Relaxed structures: Fdd2 Ba3P4(010) on Pmc21 InGaN2(100) [wurtzite (11-20)]

2 cells of Ba3P4(010) on 3 of InGaN2(100), with [101] along [01-1]; the film is strained by +4.8% and −0.5% in the plane and −1.6% along its normal. The learned potential PET-MAD placed the film on the substrate, for up to three pairs of terminations. DFT then relaxed up to 6 Å on each side of the interface, with the rest of the substrate held and the rest of the film rigid, and the same atoms of each slab alone.

The interface (30 Ba, 42 Ga, 42 In, 84 N and 40 P atoms), relaxed in r2SCAN+rVV10:
238
Lattice="5.4497 5.8485 0 -10.8993 5.8485 0 0 0 57.6" pbc="T T F"
N -3.558 2.066 6.511
N 1.891 2.066 6.511
N -6.283 3.784 6.507
N -0.834 3.784 6.507
N -3.558 7.915 6.511
N -6.283 9.632 6.507
Ga 0.09 2.215 6.834
Ga -2.634 3.635 6.834
Ga 2.816 3.635 6.834
Ga -5.36 8.063 6.834
Ga 0.09 8.063 6.834
Ga -2.634 9.484 6.834
In -5.47 4.876 8.145
In -0.02 4.876 8.145
In -8.194 6.823 8.146
In -2.745 6.823 8.146
In 2.705 6.823 8.146
In -5.47 10.724 8.145
N -0.578 1.088 8.251
N -8.751 4.763 8.252
N -3.301 4.763 8.252
N 2.149 4.763 8.252
N -6.027 6.936 8.251
N -0.577 6.936 8.251
Ga 0.01 2.002 9.924
N -3.494 2.067 9.874
N -6.217 3.783 9.871
Ga -2.714 3.847 9.924
N -0.767 3.783 9.871
Ga 2.736 3.847 9.924
N -8.943 7.915 9.874
Ga -5.44 7.85 9.924
N -3.494 7.915 9.874
Ga 0.01 7.85 9.924
N -6.217 9.631 9.871
Ga -2.714 9.695 9.924
N -0.553 1.078 11.559
N -8.728 4.771 11.559
In -5.448 4.837 11.559
N -3.278 4.771 11.559
In 0.001 4.837 11.559
N 2.172 4.771 11.559
In -8.173 6.86 11.559
N -6.003 6.926 11.559
In -2.724 6.86 11.559
N -0.553 6.926 11.559
In 2.726 6.86 11.559
In -5.449 10.685 11.559
Ga 0.008 1.987 13.23
N -3.499 2.085 13.23
N -6.223 3.763 13.23
N -0.774 3.763 13.23
Ga -2.717 3.862 13.23
Ga 2.732 3.862 13.23
Ga -5.442 7.835 13.23
Ga 0.008 7.835 13.23
N -8.948 7.934 13.23
N -3.499 7.934 13.23
N -6.223 9.612 13.23
Ga -2.717 9.71 13.23
N -0.553 1.078 14.9
N -8.728 4.771 14.9
In -5.448 4.837 14.9
N -3.278 4.771 14.9
In 0.001 4.837 14.9
N 2.172 4.771 14.9
In -8.173 6.86 14.9
N -6.003 6.926 14.9
In -2.724 6.86 14.9
N -0.553 6.926 14.9
In 2.726 6.86 14.9
In -5.449 10.685 14.9
Ga 0.008 1.987 16.571
N -3.499 2.085 16.571
N -6.223 3.763 16.571
N -0.774 3.763 16.571
Ga -2.717 3.862 16.571
Ga 2.732 3.862 16.571
Ga -5.442 7.835 16.571
Ga 0.008 7.835 16.571
N -8.948 7.934 16.571
N -3.499 7.934 16.571
N -6.223 9.612 16.571
Ga -2.717 9.71 16.571
N -0.553 1.078 18.241
N -8.728 4.771 18.241
In -5.448 4.837 18.241
N -3.278 4.771 18.241
In 0.001 4.837 18.241
N 2.172 4.771 18.241
In -8.173 6.86 18.241
N -6.003 6.926 18.241
In -2.724 6.86 18.241
N -0.553 6.926 18.241
In 2.726 6.86 18.241
In -5.449 10.685 18.241
Ga 0.008 1.987 19.912
N -3.499 2.085 19.912
N -6.223 3.763 19.912
N -0.774 3.763 19.912
Ga -2.717 3.862 19.912
Ga 2.732 3.862 19.912
Ga -5.442 7.835 19.912
Ga 0.008 7.835 19.912
N -8.948 7.934 19.912
N -3.499 7.934 19.912
N -6.223 9.612 19.912
Ga -2.717 9.71 19.912
N -0.553 1.078 21.582
N -8.728 4.771 21.582
In -5.448 4.837 21.582
N -3.278 4.771 21.582
In 0.001 4.837 21.582
N 2.172 4.771 21.582
In -8.173 6.86 21.582
N -6.003 6.926 21.582
In -2.724 6.86 21.582
N -0.553 6.926 21.582
In 2.726 6.86 21.582
In -5.449 10.685 21.582
Ga 0.008 1.987 23.253
N -3.499 2.085 23.253
N -6.223 3.763 23.253
N -0.774 3.763 23.253
Ga -2.717 3.862 23.253
Ga 2.732 3.862 23.253
Ga -5.442 7.835 23.253
Ga 0.008 7.835 23.253
N -8.948 7.934 23.253
N -3.499 7.934 23.253
N -6.223 9.612 23.253
Ga -2.717 9.71 23.253
N -0.596 6.943 24.849
N -0.535 1.063 24.89
N -8.725 4.753 24.905
N -3.312 4.786 24.875
In -5.487 4.867 24.906
In 0.018 4.884 24.877
In 2.757 6.836 24.908
In -2.761 6.871 24.948
N -6.018 6.97 24.942
In -5.444 10.658 24.933
N 2.186 4.742 24.96
In -8.213 6.87 24.987
N -3.51 2.111 26.518
N -0.793 3.816 26.545
Ga -2.739 3.868 26.52
Ga 0.02 7.872 26.463
Ga -0.074 2.033 26.556
N -6.243 3.79 26.641
Ga -5.453 7.852 26.647
Ga -2.761 9.711 26.62
N 1.897 2.042 26.715
Ga 2.744 3.795 26.662
N -3.473 7.877 26.723
N -6.213 9.651 26.701
N -0.284 6.854 28.025
N -0.928 1.329 28.133
In 0.195 4.845 28.083
In -5.31 5.048 28.086
In -5.484 11.147 28.119
N -3.244 4.73 28.169
In 2.441 6.772 28.229
N -3.437 10.581 28.158
In -2.393 6.749 28.252
N -6.074 6.994 28.289
N 2.259 4.629 28.395
In -8.211 6.75 28.457
Ba -4.612 8.699 30.085
Ba -1.997 3.475 30.204
P -10.038 6.741 30.453
P -2.248 6.856 30.794
Ba 2.243 3.597 31.114
P -0.372 5.927 31.49
P 1.64 6.936 31.481
P -8.633 5.86 31.934
P -6.606 6.798 31.921
Ba -6.312 3.476 31.98
P -3.371 2.708 32.964
P -6.108 8.674 33.061
Ba -0.803 0.52 33.161
Ba -3.763 6.264 33.361
Ba 0.535 6.266 34.725
P 0.609 2.847 34.905
Ba -7.741 6.502 34.884
P -2.061 8.62 34.866
P 0.216 1.08 36.206
P -2.509 6.928 36.206
Ba -2.161 3.482 36.285
P -4.6 5.993 36.346
P 3.575 5.993 36.346
Ba -4.886 9.33 36.285
Ba -6.13 3.471 37.717
Ba 2.045 3.471 37.717
P -6.187 6.827 37.686
P 1.988 6.827 37.686
Ba -0.677 0.546 39.335
Ba -3.402 6.394 39.335
P -0.737 3.905 39.37
P -3.461 9.754 39.37
P 0.854 3.07 40.705
P -1.871 8.919 40.705
P -5.228 3.997 40.843
P 2.947 3.997 40.843
Ba -7.605 6.404 40.773
Ba 0.569 6.404 40.773
Ba -2.257 3.424 42.184
P -4.803 5.734 42.166
P 3.372 5.734 42.166
Ba -4.982 9.273 42.184
Ba -6.343 3.426 43.827
Ba 1.831 3.426 43.827
P -8.898 5.742 43.846
P -0.723 5.742 43.846
Ba -0.798 0.557 45.245
P -1.147 4.004 45.166
Ba -3.523 6.406 45.245
P -3.871 9.852 45.166
P -3.237 3.068 45.306
P -5.962 8.917 45.306
P -4.809 3.903 46.654
P 3.365 3.903 46.654
Ba -7.529 6.404 46.721
Ba 0.646 6.404 46.721
Ba -1.974 3.454 48.284
Ba -4.699 9.302 48.284
P 0.6 0.973 48.423
P -2.125 6.821 48.423
Ba -6.07 3.475 49.558
Ba 2.104 3.475 49.558
P -8.703 6.014 49.848
P -0.529 6.014 49.848
P -6.608 6.926 49.818
P 1.567 6.926 49.818
P -3.33 2.799 51.107
Ba -3.653 6.179 51.104
Ba 4.522 6.179 51.104
P -6.054 8.648 51.107

The strained slab of Fdd2 Ba3P4(010) alone (30 Ba and 40 P atoms), relaxed in r2SCAN+rVV10:
70
Lattice="5.4497 5.8485 0 -10.8993 5.8485 0 0 0 34.56" pbc="T T F"
P 0.548 0.913 6.946
Ba -1.895 3.401 6.901
P -2.176 6.761 6.946
Ba -4.62 9.25 6.901
P -8.752 6.016 8.311
P -0.577 6.016 8.311
P -6.618 6.867 8.258
P 1.557 6.867 8.258
Ba 1.864 3.375 8.473
Ba -0.86 9.224 8.473
P -3.397 2.774 9.609
P -6.122 8.622 9.609
Ba -3.648 6.295 9.75
Ba 4.527 6.295 9.75
Ba -7.698 6.372 11.347
Ba 0.477 6.372 11.347
P 0.621 2.823 11.404
P -2.104 8.672 11.404
P 0.211 1.083 12.719
P -2.514 6.932 12.719
Ba -2.166 3.485 12.797
Ba -4.891 9.334 12.797
P -4.605 5.996 12.858
P 3.569 5.996 12.858
Ba -6.135 3.474 14.229
Ba 2.039 3.474 14.229
P -6.192 6.83 14.199
P 1.983 6.83 14.199
Ba -0.683 0.549 15.848
Ba -3.408 6.398 15.848
P -0.742 3.909 15.882
P -3.467 9.757 15.882
P 0.849 3.074 17.218
P -1.876 8.922 17.218
Ba -7.611 6.408 17.286
Ba 0.564 6.408 17.286
P -5.233 4 17.355
P 2.942 4 17.355
Ba -2.263 3.428 18.697
P -4.808 5.738 18.679
P 3.366 5.738 18.679
Ba -4.988 9.276 18.697
Ba -6.349 3.429 20.34
Ba 1.826 3.429 20.34
P -8.903 5.745 20.358
P -0.728 5.745 20.358
P -1.152 4.007 21.679
P -3.877 9.856 21.679
Ba -0.804 0.561 21.757
P -3.243 3.072 21.818
Ba -3.528 6.409 21.757
P -5.968 8.921 21.818
P -4.815 3.906 23.167
P 3.36 3.906 23.167
Ba -7.534 6.407 23.233
Ba 0.641 6.407 23.233
Ba -1.98 3.457 24.797
Ba -4.705 9.306 24.797
P 0.595 0.976 24.936
P -2.13 6.825 24.936
Ba -6.075 3.479 26.071
Ba 2.099 3.479 26.071
P -6.613 6.93 26.331
P 1.561 6.93 26.331
P -8.709 6.018 26.361
P -0.534 6.018 26.361
P -3.335 2.802 27.62
Ba -3.658 6.183 27.617
Ba 4.516 6.183 27.617
P -6.06 8.651 27.62

The interface (30 Ba, 42 Ga, 42 In, 84 N and 40 P atoms), relaxed in r2SCAN+rVV10:
238
Lattice="5.4497 5.8485 0 -10.8993 5.8485 0 0 0 57.6" pbc="T T F"
N -0.559 1.085 6.682
N -8.734 4.765 6.682
N -3.285 4.765 6.682
N 2.165 4.765 6.682
N -6.009 6.934 6.682
N -0.559 6.934 6.682
In -5.337 4.96 6.787
In 0.112 4.959 6.787
In -8.06 6.738 6.79
In -2.61 6.738 6.79
In 2.839 6.738 6.79
In -5.337 10.808 6.787
Ga 0.002 1.978 8.299
N -3.503 2.096 8.292
N 1.946 2.096 8.292
N -6.228 3.754 8.29
N -0.779 3.754 8.29
Ga -2.723 3.872 8.299
Ga 2.727 3.872 8.299
Ga -5.448 7.827 8.299
Ga 0.002 7.827 8.299
N -3.503 7.945 8.292
N -6.228 9.603 8.29
Ga -2.723 9.72 8.299
N -0.546 1.08 9.998
N -8.721 4.769 9.999
In -5.446 4.834 9.998
N -3.271 4.769 9.999
In 0.004 4.834 9.998
N 2.178 4.769 9.999
In -8.17 6.862 9.999
N -5.996 6.928 9.998
In -2.721 6.862 9.999
N -0.546 6.928 9.998
In 2.729 6.862 9.999
In -5.446 10.683 9.998
Ga 0.008 1.987 11.659
N -3.499 2.085 11.659
N -6.223 3.763 11.659
N -0.774 3.763 11.659
Ga -2.717 3.862 11.659
Ga 2.732 3.862 11.659
Ga -5.442 7.835 11.659
Ga 0.008 7.835 11.659
N -8.948 7.934 11.659
N -3.499 7.934 11.659
N -6.223 9.612 11.659
Ga -2.717 9.71 11.659
N -0.553 1.078 13.33
N -8.728 4.771 13.33
In -5.448 4.837 13.33
N -3.278 4.771 13.33
In 0.001 4.837 13.33
N 2.172 4.771 13.33
In -8.173 6.86 13.33
N -6.003 6.926 13.33
In -2.724 6.86 13.33
N -0.553 6.926 13.33
In 2.726 6.86 13.33
In -5.449 10.685 13.33
Ga 0.008 1.987 15
N -3.499 2.085 15
N -6.223 3.763 15
N -0.774 3.763 15
Ga -2.717 3.862 15
Ga 2.732 3.862 15
Ga -5.442 7.835 15
Ga 0.008 7.835 15
N -8.948 7.934 15
N -3.499 7.934 15
N -6.223 9.612 15
Ga -2.717 9.71 15
N -0.553 1.078 16.671
N -8.728 4.771 16.671
In -5.448 4.837 16.671
N -3.278 4.771 16.671
In 0.001 4.837 16.671
N 2.172 4.771 16.671
In -8.173 6.86 16.671
N -6.003 6.926 16.671
In -2.724 6.86 16.671
N -0.553 6.926 16.671
In 2.726 6.86 16.671
In -5.449 10.685 16.671
Ga 0.008 1.987 18.341
N -3.499 2.085 18.341
N -6.223 3.763 18.341
N -0.774 3.763 18.341
Ga -2.717 3.862 18.341
Ga 2.732 3.862 18.341
Ga -5.442 7.835 18.341
Ga 0.008 7.835 18.341
N -8.948 7.934 18.341
N -3.499 7.934 18.341
N -6.223 9.612 18.341
Ga -2.717 9.71 18.341
N -0.553 1.078 20.012
N -8.728 4.771 20.012
In -5.448 4.837 20.012
N -3.278 4.771 20.012
In 0.001 4.837 20.012
N 2.172 4.771 20.012
In -8.173 6.86 20.012
N -6.003 6.926 20.012
In -2.724 6.86 20.012
N -0.553 6.926 20.012
In 2.726 6.86 20.012
In -5.449 10.685 20.012
Ga 0.008 1.987 21.682
N -3.499 2.085 21.682
N -6.223 3.763 21.682
N -0.774 3.763 21.682
Ga -2.717 3.862 21.682
Ga 2.732 3.862 21.682
Ga -5.442 7.835 21.682
Ga 0.008 7.835 21.682
N -8.948 7.934 21.682
N -3.499 7.934 21.682
N -6.223 9.612 21.682
Ga -2.717 9.71 21.682
N -0.553 1.078 23.353
N -8.728 4.771 23.353
In -5.448 4.837 23.353
N -3.278 4.771 23.353
In 0.001 4.837 23.353
N 2.172 4.771 23.353
In -8.173 6.86 23.353
N -6.003 6.926 23.353
In -2.724 6.86 23.353
N -0.553 6.926 23.353
In 2.726 6.86 23.353
In -5.449 10.685 23.353
Ga 0.021 7.84 24.927
Ga 0.02 1.978 24.993
N -6.215 3.761 25.036
Ga -2.708 3.857 24.994
Ga 2.74 3.871 25.014
N -8.941 7.939 25.033
Ga -5.444 7.862 24.998
N -3.491 7.935 25.043
Ga -2.716 9.712 24.972
N -3.487 2.08 25.057
N -0.764 3.76 25.062
N -6.212 9.643 25.057
N -0.634 6.814 26.511
N -8.752 4.848 26.612
N -3.326 4.811 26.64
N 2.156 4.825 26.64
N -6.022 6.917 26.613
N -0.55 1.03 26.671
In -5.495 4.886 26.748
In 0 4.794 26.809
In -8.174 6.936 26.782
In -2.794 6.864 26.791
In 2.748 6.869 26.797
In -5.467 10.609 26.861
Ga 0.084 7.983 27.751
Ga -2.675 9.52 27.948
Ga 0.094 2.162 28.071
Ga -2.72 3.791 28.131
N -6.307 3.638 28.299
Ga 2.809 4.025 28.308
Ga -5.461 7.745 28.305
N -3.635 2.174 28.381
N 1.909 2.252 28.358
N -0.89 3.706 28.505
N -3.552 7.987 28.463
N -6.229 9.48 28.492
P 2.355 5.497 30.236
P -5.799 6.22 30.284
Ba -0.053 8.714 30.721
Ba -8.175 8.158 30.818
P -3.901 5.354 31.086
Ba -1.772 2.513 31.213
Ba -4.375 8.794 31.176
P -2.014 6.361 31.585
P -10.483 6.141 31.704
P 3.861 5.085 31.762
Ba 0.713 5.468 33.017
Ba -7.53 5.558 33.108
P -1.939 7.982 33.122
P 0.689 1.978 33.163
Ba -3.404 5.555 34.506
P -3.268 2.022 34.617
P -5.985 7.846 34.622
Ba 4.723 5.49 34.713
Ba 2.122 2.685 36.05
P -6.401 6.131 35.971
P 1.774 6.131 35.971
Ba -0.603 8.533 36.05
P -8.492 5.196 36.111
P -0.317 5.196 36.111
Ba -1.847 2.674 37.482
P -10.078 6.03 37.451
P -1.904 6.03 37.451
Ba -4.572 8.522 37.482
P -4.628 3.108 39.135
Ba -7.294 5.597 39.1
Ba 0.881 5.597 39.1
P -7.353 8.957 39.135
P -3.038 2.273 40.47
Ba -3.322 5.608 40.538
Ba 4.852 5.608 40.538
P -5.762 8.122 40.47
P -0.945 3.2 40.608
P -3.669 9.049 40.608
Ba 2.025 2.627 41.949
P -8.694 4.937 41.931
P -0.52 4.937 41.931
Ba -0.699 8.476 41.949
Ba -2.061 2.629 43.592
P -4.615 4.945 43.611
P 3.56 4.945 43.611
Ba -4.785 8.478 43.592
P -5.038 3.207 44.931
P -7.763 9.056 44.931
Ba -7.415 5.609 45.01
Ba 0.76 5.609 45.01
P 1.045 2.272 45.071
P -1.679 8.12 45.071
P -0.527 3.106 46.42
P -3.251 8.955 46.42
Ba -3.246 5.607 46.486
Ba 4.929 5.607 46.486
Ba 2.308 2.657 48.049
Ba -0.416 8.506 48.049
P -6.016 6.025 48.188
P 2.158 6.025 48.188
Ba -1.787 2.679 49.323
Ba -4.512 8.527 49.323
P -4.421 5.217 49.613
P 3.754 5.217 49.613
P -10.5 6.13 49.583
P -2.325 6.13 49.583
P 0.953 2.002 50.872
Ba -7.544 5.382 50.869
Ba 0.63 5.382 50.869
P -1.772 7.851 50.872
